Relaxed structures from a DFT study of an O vacancy near the interface of amorphous Al2O3 on β-Ga2O3(-201)

They can include metastable forms and reference structures, such as a clean host or a free molecule. Learned potentials proposed many of the starting structures, and made any amorphous part.

A periodic cell (Al96Ga120O323, charge +1, net moment 1 μB), relaxed in HSE06:
539
Lattice="10.9108 10.5813 0 -10.2616 10.5813 0 0 0 25.3893" pbc="T T T"
Al 0.465 9.935 0.032
Al 0.857 20.594 0.017
Ga -4.616 8.704 0.117
Ga 1.762 4.382 0.19
Ga 4.007 17.255 0.225
Ga -0.637 2.363 0.291
Ga 3.762 6.713 0.255
Ga 6.084 8.773 0.272
Ga -2.422 10.743 0.413
Ga -0.372 12.827 0.372
Ga 2.021 14.825 0.443
Ga 8.274 10.807 0.486
O 3.44 4.924 0.757
O -5.129 6.96 0.762
O 5.521 7.03 0.813
O 3.709 15.448 0.813
O 1.107 2.779 0.905
O 0.418 5.562 1.031
O -2.972 9.094 1.013
O 7.701 9.173 1.099
O -5.802 9.988 1.086
O 4.782 9.967 1.137
O 1.317 13.261 1.083
O 6.547 14.609 1.149
O 0.745 16.115 1.083
O -2.194 6.15 1.165
O -0.663 11.056 1.174
O 10.013 11.136 1.168
O -3.59 12.054 1.245
O -6.342 12.531 1.218
O 4.22 12.495 1.24
O -4.036 14.639 1.166
O -1.837 16.743 1.176
O 2.644 7.726 1.278
O -0.081 8.511 1.306
O 1.859 10.444 1.319
O -8.688 10.48 1.294
O 7.01 12.045 1.258
O 2.959 18.308 1.29
O 0.266 19.124 1.336
O -1.722 3.42 1.409
O -1.451 13.988 1.389
Ga -4.113 5.913 2.008
Ga -3.755 16.504 2.047
Ga -5.906 14.4 2.057
Ga 4.68 14.369 2.085
Ga 1.057 7.187 2.21
Ga -1.884 8.049 2.18
Ga -7.342 9.32 2.165
Ga 3.213 9.299 2.203
Ga 2.411 12.202 2.24
Ga -8.161 12.272 2.158
Ga -1.503 18.653 2.236
Ga 1.398 17.813 2.262
Ga -5.181 11.413 2.417
Ga 5.405 11.411 2.437
Ga -1.18 4.975 2.476
Ga -2.977 13.511 2.498
Ga 7.625 13.516 2.469
Ga -0.854 15.554 2.474
Ga 0.275 10.125 2.63
Ga 0.634 20.745 2.625
O 2.796 3.259 3.125
O 4.958 5.359 3.101
O -3.456 7.391 3.136
O 3.096 13.822 3.146
O 5.278 15.922 3.105
O 7.157 7.415 3.158
O -0.674 6.738 3.25
O -6.92 11.007 3.279
O 3.652 10.993 3.311
O -4.732 13.136 3.331
O 5.846 13.133 3.331
O -0.339 17.33 3.274
O 0.667 1.16 3.427
O -2.9 4.659 3.354
O 2.102 6.061 3.413
O -6.274 8.212 3.409
O 4.317 8.213 3.426
O 1.509 8.852 3.406
O -1.318 9.474 3.439
O -2.571 15.253 3.363
O 2.422 16.639 3.429
O 1.85 19.464 3.413
O 9.309 9.516 3.463
O -4.107 10.283 3.491
O 6.48 10.287 3.513
O 0.957 11.681 3.478
O -0.032 3.957 3.552
O -1.913 12.37 3.593
O 8.675 12.379 3.59
O 0.278 14.528 3.562
Ga 1.688 4.388 4.049
Ga 3.804 6.526 3.964
Ga -4.579 8.566 4.009
Ga 6.011 8.57 4.032
Ga 4.134 17.105 3.957
Ga -0.552 2.301 4.142
Ga 2 14.967 4.07
Ga -2.451 10.708 4.154
Ga 8.141 10.723 4.166
Ga -0.235 12.868 4.159
Ga -0.81 6.891 5.128
Ga -7.046 11.12 5.138
Ga -3.007 4.778 5.207
Ga 3.535 11.115 5.174
Ga -4.861 13.242 5.194
Ga 5.721 13.242 5.198
Ga -2.678 15.366 5.221
Ga -0.482 17.477 5.154
Ga 1.4 8.964 5.252
Ga 1.732 19.554 5.258
O -1.299 5.214 5.711
O 0.872 7.286 5.729
O -7.49 9.45 5.74
O 3.087 9.44 5.747
O -5.345 11.552 5.702
O 5.239 11.553 5.714
O -3.163 13.676 5.741
O 7.418 13.672 5.743
O -0.972 15.799 5.725
O 1.204 17.876 5.735
O 1.522 4.497 5.919
O 3.69 6.616 5.865
O -1.955 8.06 5.949
O -4.699 8.72 5.891
O 5.884 8.723 5.907
O -6.011 14.432 5.947
O 4.567 14.43 5.949
O 1.838 15.08 5.933
O 4.016 17.198 5.861
O -0.693 2.4 5.989
O -4.156 5.966 5.952
O 0.227 10.173 5.989
O -2.555 10.85 5.992
O 8.029 10.854 6.003
O -8.177 12.302 5.965
O 2.402 12.305 5.978
O -0.372 12.983 6.002
O -3.829 16.555 5.958
O -1.631 18.649 5.96
O 0.555 20.761 5.989
Ga 4.87 5.394 6.949
Ga -6.468 8.365 6.939
Ga 5.194 15.975 6.945
Ga 0.524 1.149 6.986
Ga 2.698 3.263 6.966
Ga -0.281 4.152 6.98
Ga 1.915 6.24 6.952
Ga -3.515 7.499 6.955
Ga 7.071 7.504 6.971
Ga 4.112 8.363 6.95
Ga -1.338 9.597 6.985
Ga 9.252 9.604 6.994
Ga -4.315 10.495 6.969
Ga 6.269 10.497 6.984
Ga 0.841 11.726 6.994
Ga -2.141 12.621 7.018
Ga 8.444 12.62 7.017
Ga 3.018 13.846 6.981
Ga 0.043 14.736 6.997
Ga 2.242 16.827 6.961
O 2.534 7.793 7.946
O 2.864 18.38 7.944
O 0.93 2.912 7.988
O -1.845 3.588 7.999
O 3.117 5.033 7.984
O 0.359 5.672 7.987
O -5.297 7.136 7.972
O 5.288 7.137 7.982
O -3.114 9.239 7.986
O 7.469 9.242 7.998
O -5.856 9.907 7.968
O 4.721 9.91 7.974
O -0.936 11.37 8.006
O 9.652 11.371 8.006
O -3.707 12.042 7.992
O 6.879 12.044 8
O 1.252 13.497 8.001
O -1.523 14.171 8.008
O 3.44 15.617 7.99
O 0.683 16.261 7.997
O -2.488 6.43 8.212
O -0.302 8.529 8.218
O -8.704 10.653 8.218
O 1.879 10.652 8.222
O -6.525 12.78 8.205
O 4.058 12.78 8.213
O -4.354 14.91 8.215
O 6.229 14.908 8.213
O -2.162 17.014 8.223
O 0.024 19.113 8.224
Ga -2.999 4.77 8.801
Ga -0.796 6.855 8.787
Ga 1.392 8.968 8.774
Ga -7.008 11.097 8.758
Ga 3.572 11.098 8.77
Ga -4.847 13.237 8.789
Ga 5.737 13.238 8.795
Ga -2.674 15.354 8.811
Ga -0.471 17.441 8.802
Ga 1.721 19.552 8.775
Ga -5.407 7.245 9.841
Ga 0.797 3.036 9.851
Ga 2.988 5.145 9.856
Ga 5.178 7.248 9.851
Ga -3.229 9.355 9.85
Ga 7.354 9.357 9.864
Ga -1.058 11.486 9.865
Ga 9.528 11.483 9.865
Ga 1.12 13.623 9.863
Ga 3.311 15.728 9.863
O 0.315 1.35 10.402
O 2.497 3.462 10.397
O 4.678 5.58 10.43
O -3.718 7.678 10.415
O 6.867 7.679 10.428
O -1.541 9.803 10.41
O 9.045 9.8 10.416
O 0.637 11.936 10.408
O 2.82 14.046 10.406
O 5.003 16.161 10.429
O -0.365 4.223 10.63
O -6.572 8.426 10.621
O 4.013 8.43 10.628
O 1.263 9.085 10.633
O -4.389 10.559 10.615
O 6.191 10.56 10.623
O -7.13 11.21 10.62
O 3.451 11.213 10.63
O -2.214 12.683 10.642
O 8.367 12.677 10.641
O -0.04 14.812 10.646
O 1.589 19.662 10.634
O -3.108 4.882 10.668
O 1.836 6.328 10.668
O -0.91 6.982 10.653
O -4.959 13.345 10.653
O 5.623 13.343 10.659
O -2.783 15.468 10.678
O 2.157 16.909 10.675
O -0.589 17.563 10.669
Ga -5.941 9.975 11.617
Ga 4.643 9.976 11.631
Ga -8.907 10.851 11.626
Ga 1.678 10.856 11.63
Ga -3.777 12.099 11.642
Ga -1.919 3.645 11.653
Ga 0.258 5.755 11.675
Ga -2.695 6.622 11.704
Ga 2.457 7.866 11.661
Ga -0.5 8.729 11.662
Ga 6.806 12.099 11.651
Ga -6.728 12.983 11.658
Ga 3.855 12.985 11.669
Ga -1.592 14.231 11.662
Ga -4.563 15.104 11.709
Ga 6.022 15.101 11.709
Ga 0.584 16.339 11.696
Ga -2.373 17.204 11.722
Ga 2.785 18.445 11.66
Ga -0.179 19.308 11.671
O 0.113 10.287 12.622
O -8.28 12.385 12.627
O 2.303 12.388 12.637
O 0.439 20.864 12.622
O -4.266 6.062 12.693
O -2.064 8.171 12.651
O -7.714 9.6 12.665
O 2.87 9.604 12.67
O -5.53 11.744 12.712
O 5.046 11.74 12.722
O -3.337 13.871 12.738
O 7.246 13.865 12.736
O -6.139 14.534 12.655
O 4.446 14.537 12.66
O -3.947 16.644 12.704
O -1.742 18.752 12.668
O -0.881 2.568 12.834
O 1.289 4.669 12.848
O -1.472 5.407 12.763
O 0.68 7.532 12.781
O -4.91 8.907 12.833
O -2.745 11.026 12.846
O 7.834 11.015 12.849
O -1.154 15.984 12.79
O 0.997 18.106 12.791
O 5.673 8.907 12.852
O -0.555 13.16 12.851
O 1.617 15.253 12.868
O 3.457 6.84 12.954
O 3.782 17.42 12.955
Ga 9.534 11.472 13.346
Ga 0.815 2.991 13.381
Ga 2.956 5.143 13.441
Ga -3.225 9.345 13.402
Ga 7.358 9.341 13.429
Ga -1.047 11.478 13.353
Ga 1.143 13.575 13.401
Ga -5.428 7.264 13.455
Ga 5.154 7.263 13.471
Ga 3.287 15.725 13.461
Al -7.806 9.709 14.433
Al 2.776 9.716 14.437
Al -5.603 11.771 14.512
Al 4.976 11.766 14.525
Al -3.391 13.943 14.528
Al 7.197 13.937 14.533
Al -1.462 5.479 14.585
Al 0.548 7.63 14.592
Al -1.139 16.048 14.614
Al 0.863 18.203 14.604
O -6.15 10.136 14.943
O 4.426 10.131 14.965
O -3.978 12.326 15.01
O 6.603 12.315 15.001
O -2.056 3.859 15.061
O 0.173 5.962 15.104
O -8.98 10.801 15.143
O -1.742 14.426 15.11
O 0.495 16.535 15.128
O 0.723 2.889 15.208
O 2.861 5.023 15.249
O 2.151 8.221 15.16
O -3.337 9.481 15.246
O 1.605 10.803 15.156
O 9.392 11.533 15.186
O -1.188 11.558 15.194
O 1.052 13.468 15.23
O -4.607 15.094 15.206
O 5.977 15.086 15.207
O 2.465 18.799 15.158
O -2.588 6.661 15.303
O -5.257 7.357 15.302
O 5.328 7.354 15.321
O 7.247 9.46 15.275
O -6.753 12.865 15.346
O 3.19 15.605 15.269
O -2.261 17.231 15.342
O -0.614 8.741 15.39
O 3.836 12.864 15.369
O -0.297 19.313 15.415
Al -4.164 6.048 15.903
Al -3.844 16.627 15.926
Al -8.425 12.273 15.996
Al 2.17 12.268 16.017
Al -2.968 11.218 16.103
Al 7.618 11.241 16.119
Al -6.22 14.456 16.069
Al 4.372 14.458 16.101
Al -0.964 2.713 16.196
Al -5.038 9.033 16.157
Al 5.549 9.029 16.18
Al -0.108 10.332 16.178
Al 10.492 10.336 16.16
Al -0.623 13.275 16.22
Al 1.338 5.141 16.427
Al -2.149 8.283 16.412
Al 8.435 8.282 16.448
Al 1.673 15.717 16.451
Al 2.324 8.285 16.959
O 8.273 12.832 17.043
Al 2.637 18.875 16.959
O 0.087 1.352 17.11
O -4.634 10.691 17.069
O 5.946 10.681 17.074
O 0.421 11.924 17.134
O -2.305 12.764 17.129
O -0.127 4.156 17.163
O -6.663 9.03 17.249
O -1.874 10.176 17.224
O 0.206 14.726 17.194
O 1.48 6.763 17.337
O -3.855 8.077 17.327
O 3.938 9.004 17.303
O 8.681 10.182 17.254
O 2.632 4.165 17.415
O -3.686 5.244 17.386
O 6.709 8.047 17.378
O 2.965 14.742 17.436
O -3.354 15.8 17.404
O 1.804 17.349 17.353
O 1.019 9.422 17.46
O -7.679 11.602 17.541
O 1.341 20.021 17.45
O 2.913 11.581 17.556
O -5.187 14.061 17.63
O -1.314 7.185 17.685
O 5.403 14.081 17.667
O -0.986 17.758 17.733
Al -6.197 10.696 17.896
Al 4.397 10.69 17.924
Al -3.314 13.97 18.066
Al 7.276 13.964 18.072
Al -9.208 10.993 18.27
Al 1.387 10.971 18.289
Al -2.41 5.936 18.357
Al -2.075 16.498 18.373
Al 3.806 4.098 18.678
Al 0.275 7.418 18.656
Al 4.124 14.673 18.727
Al 0.63 17.981 18.698
Al 8.055 11.057 18.829
Al -2.487 11.165 18.789
Al -0.416 4.085 18.887
Al -0.061 14.663 18.923
O -2.165 4.236 18.963
O -1.817 14.811 18.984
Al 6.563 8.204 19.15
Al -3.972 8.283 19.093
O -3.689 12.546 19.22
O 6.912 12.46 19.154
O 4.279 5.571 19.541
O 0.022 5.745 19.519
O 2.03 7.848 19.624
O 0.414 16.305 19.57
O 2.404 18.469 19.631
O -3.135 6.811 19.712
O -5.685 8.324 19.694
O 7.483 9.573 19.738
O -3.075 9.665 19.684
O 4.678 10.941 19.683
O -5.944 11.008 19.661
O 4.468 16.117 19.672
O 0.416 2.833 19.803
O -2.833 17.319 19.755
O 4.869 8.182 19.88
O -0.329 8.58 19.904
O -9.149 10.728 19.937
O 9.397 11.223 19.912
O -1.145 11.277 19.886
O 0.776 13.437 19.869
O 0.007 19.131 19.944
O 1.476 10.716 19.961
O -6.788 13.541 19.997
O 3.796 13.485 19.998
Al 3.47 7.055 20.134
Al 3.912 17.736 20.107
Al -5.13 12.589 20.28
Al 5.519 12.622 20.279
Al 1.879 3.056 20.773
Al 1.178 9.067 20.845
Al -1.562 9.614 20.84
Al 4.397 9.645 20.826
Al -6.206 9.678 20.776
Al 2.251 13.635 20.828
Al 1.53 19.671 20.846
Al -0.099 1.252 20.882
Al 9.032 9.592 20.878
Al 0.256 11.838 20.896
O 6.114 14.282 20.971
O -4.569 14.314 21.131
Al 5.047 5.334 21.217
Al 0.243 5.825 21.263
Al 5.331 15.865 21.34
Al 0.631 16.403 21.314
Al -2.643 6.503 21.388
Al -2.31 17.086 21.428
O 1.569 4.649 21.55
O 1.96 15.226 21.682
O -1.402 5.238 21.828
O 3.665 6.314 21.825
O -6.52 6.853 21.793
O 2.908 9.305 21.772
O -7.693 9.427 21.756
O 1.536 1.805 21.901
O -1.976 8.037 21.905
O 0 10.228 21.91
O -1.063 15.833 21.856
O 0.312 20.807 21.919
O 0.842 7.31 21.991
O -4.823 12.022 21.966
O 5.715 12.041 21.973
O 1.899 12.382 21.957
O 1.216 17.9 22.013
O -1.658 18.609 21.959
O -4.21 6.233 22.081
O 6.268 6.363 22.062
O -5.072 9.305 22.064
O 5.536 9.305 22.141
O -1.121 2.211 22.216
O -0.76 12.788 22.245
O -2.44 10.534 22.324
O 8.137 10.518 22.379
Al -4.099 10.593 22.739
Al -5.135 7.639 22.82
Al 6.477 10.671 22.781
Al -4.521 13.611 22.784
Al 5.92 13.708 22.759
O 4.597 14.975 22.765
Al -1.72 3.734 22.887
Al 2.715 5.016 22.9
Al -1.322 14.318 22.925
Al 5.663 7.754 23.027
Al -0.992 11.219 23.217
Al 9.603 11.25 23.221
Al 2.96 15.332 23.175
O -3.41 3.692 23.493
Al -7.47 9.45 23.542
O -3.025 14.298 23.504
Al 1.786 1.81 23.62
Al 3.086 9.36 23.561
Al 0.906 7.364 23.728
Al -1.987 8.316 23.651
Al 2.064 12.283 23.681
Al 1.342 17.972 23.741
Al -1.551 18.934 23.696
O 2.235 3.521 23.927
O -3.696 8.006 23.966
O 4.237 8.041 24.12
O 7.028 7.99 24.117
O 3.371 11.068 24.098
O -7.181 11.162 24.064
O 2.069 6.09 24.2
O -0.785 7.047 24.228
O -6.328 8.179 24.177
O 2.387 13.974 24.155
O 2.532 16.715 24.217
O 0.284 1.094 24.317
O 1.509 8.927 24.262
O -0.354 17.663 24.26
O 1.878 19.563 24.258
O -0.828 4.151 24.392
O -1.173 9.732 24.399
O 9.479 9.777 24.433
O 0.568 11.597 24.361
O -4.964 13.049 24.406
O 5.598 12.964 24.399
O -0.473 14.775 24.409
O -4.384 10.532 24.488
O 6.152 10.461 24.517
O -1.981 12.267 24.677
O 8.611 12.277 24.679
Al -5.76 11.576 25.136
Al 7.136 13.447 25.147
Al 4.798 11.535 25.155
Al -3.403 13.478 25.199
Al -1.011 5.665 25.299
Al -0.644 16.275 25.309
